Relaxed surfaces of PHfS2Sc (P3m1)

Miller indices refer to the conventional cell with roughly a = 3.7 Å, c = 9.2 Å. A slab's termination, or an adsorbate's site, needn't be the most stable one. Unless it was free, the lattice is the bulk crystal's, which may come from another functional.

A (0001) slab (2 Hf, 2 P, 4 S and 2 Sc atoms), relaxed in r2SCAN with the first 4 atoms held:
10
Lattice="3.7121 0 0 -1.8561 3.2148 0 0 0 30.1778" pbc="T T F"
Hf 0 2.143 12.04
S 1.856 1.072 13.41
S 0 2.143 16.768
Sc 1.856 1.072 18.006
S 0 2.143 7.5
Sc 1.856 1.072 8.725
P 0 0 10.502
P 0 0 19.773
Hf 0 2.143 21.306
S 1.856 1.072 22.69

A (11-20) slab (6 Hf, 6 P, 12 S and 6 Sc atoms), relaxed in r2SCAN:
30
Lattice="6.4296 0 0 0 9.2683 0 0 0 24.2803" pbc="T T F"
S 2.366 6.619 7.147
S 4.003 2.66 7.335
P 0.009 0.036 7.463
Sc 4.418 7.608 7.705
Hf 2.011 1.436 7.893
Hf 5.234 1.594 9.164
Sc 1.209 7.428 9.155
S 5.447 6.207 9.342
P 3.229 9.207 9.447
S 0.997 2.912 9.464
S 2.206 6.205 11.13
S 4.22 2.896 11.185
P 6.425 9.207 11.192
Sc 4.36 7.418 11.295
Hf 2.092 1.485 11.395
Hf 5.307 1.485 12.886
Sc 1.145 7.418 12.986
S 1.005 2.896 13.095
P 3.21 9.207 13.088
S 5.421 6.205 13.151
S 4.211 2.912 14.817
P 0.014 9.207 14.834
S 2.232 6.207 14.938
Hf 2.019 1.594 15.116
Sc 4.424 7.428 15.125
Hf 5.226 1.436 16.388
Sc 1.203 7.608 16.576
P 3.224 0.036 16.817
S 0.788 2.66 16.946
S 5.581 6.619 17.134

A (01-13) slab (6 Hf, 6 P, 12 S and 6 Sc atoms), relaxed in r2SCAN with the first 10 atoms held:
30
Lattice="3.7121 0 0 -1.8561 13.3759 0 0 0 27.4286" pbc="T T F"
S 0 8.183 11.955
Hf 1.856 6.462 12.2
P 0 4.622 12.569
Sc 1.856 2.629 13.096
S 0 0.998 13.246
S 1.856 10.501 14.183
Hf 0 8.78 14.428
P 1.856 6.939 14.796
Sc 0 4.947 15.323
S 1.856 3.316 15.473
S 0 3.526 7.527
P 0 0.043 8.047
Hf 1.856 1.751 8.025
S 1.856 9.919 8.114
Sc 0 11.361 8.523
S 1.856 5.914 9.729
Hf 0 4.192 9.926
P 1.856 2.339 10.423
Sc 0 0.223 10.848
S 0 11.993 10.98
S 0 12.875 16.291
Hf 1.856 11.133 16.61
P 0 9.293 17.003
Sc 1.856 7.275 17.581
S 0 5.674 17.729
Hf 1.856 0.113 18.659
S 0 1.643 18.996
P 1.856 11.633 19.226
Sc 0 9.744 19.518
S 1.856 8.147 19.963

A (10-13) slab (6 Hf, 6 P, 12 S and 6 Sc atoms), relaxed in r2SCAN with the first 20 atoms held:
30
Lattice="3.7121 0 0 1.8561 13.3759 0 0 0 33.3688" pbc="T T F"
S 3.712 12.297 11.955
Hf 3.712 4.385 13.001
P 3.712 1.772 13.375
Sc 1.856 12.382 13.59
S 1.856 9.979 14.183
S 1.856 4.561 14.731
Hf 1.856 2.067 15.228
P 3.712 12.83 15.603
Sc 3.712 10.064 15.818
S 3.712 7.661 16.41
S 3.712 2.243 16.959
Hf 1.856 13.125 17.456
P 1.856 10.512 17.83
Sc 1.856 7.746 18.045
S 1.856 5.343 18.638
S 3.712 13.301 19.186
Hf 3.712 10.807 19.683
P 3.712 8.194 20.058
Sc 3.712 5.429 20.273
S 1.856 10.983 21.414
S 1.856 4.697 7.964
Sc 3.712 3.972 9.286
S 3.712 1.479 9.714
Sc 1.856 1.397 11.324
P 1.856 4.361 11.286
Hf 1.856 8.457 21.864
P 1.856 5.759 22.155
S 3.712 8.616 23.656
Hf 3.712 6.196 24.035
S 1.856 5.774 25.549
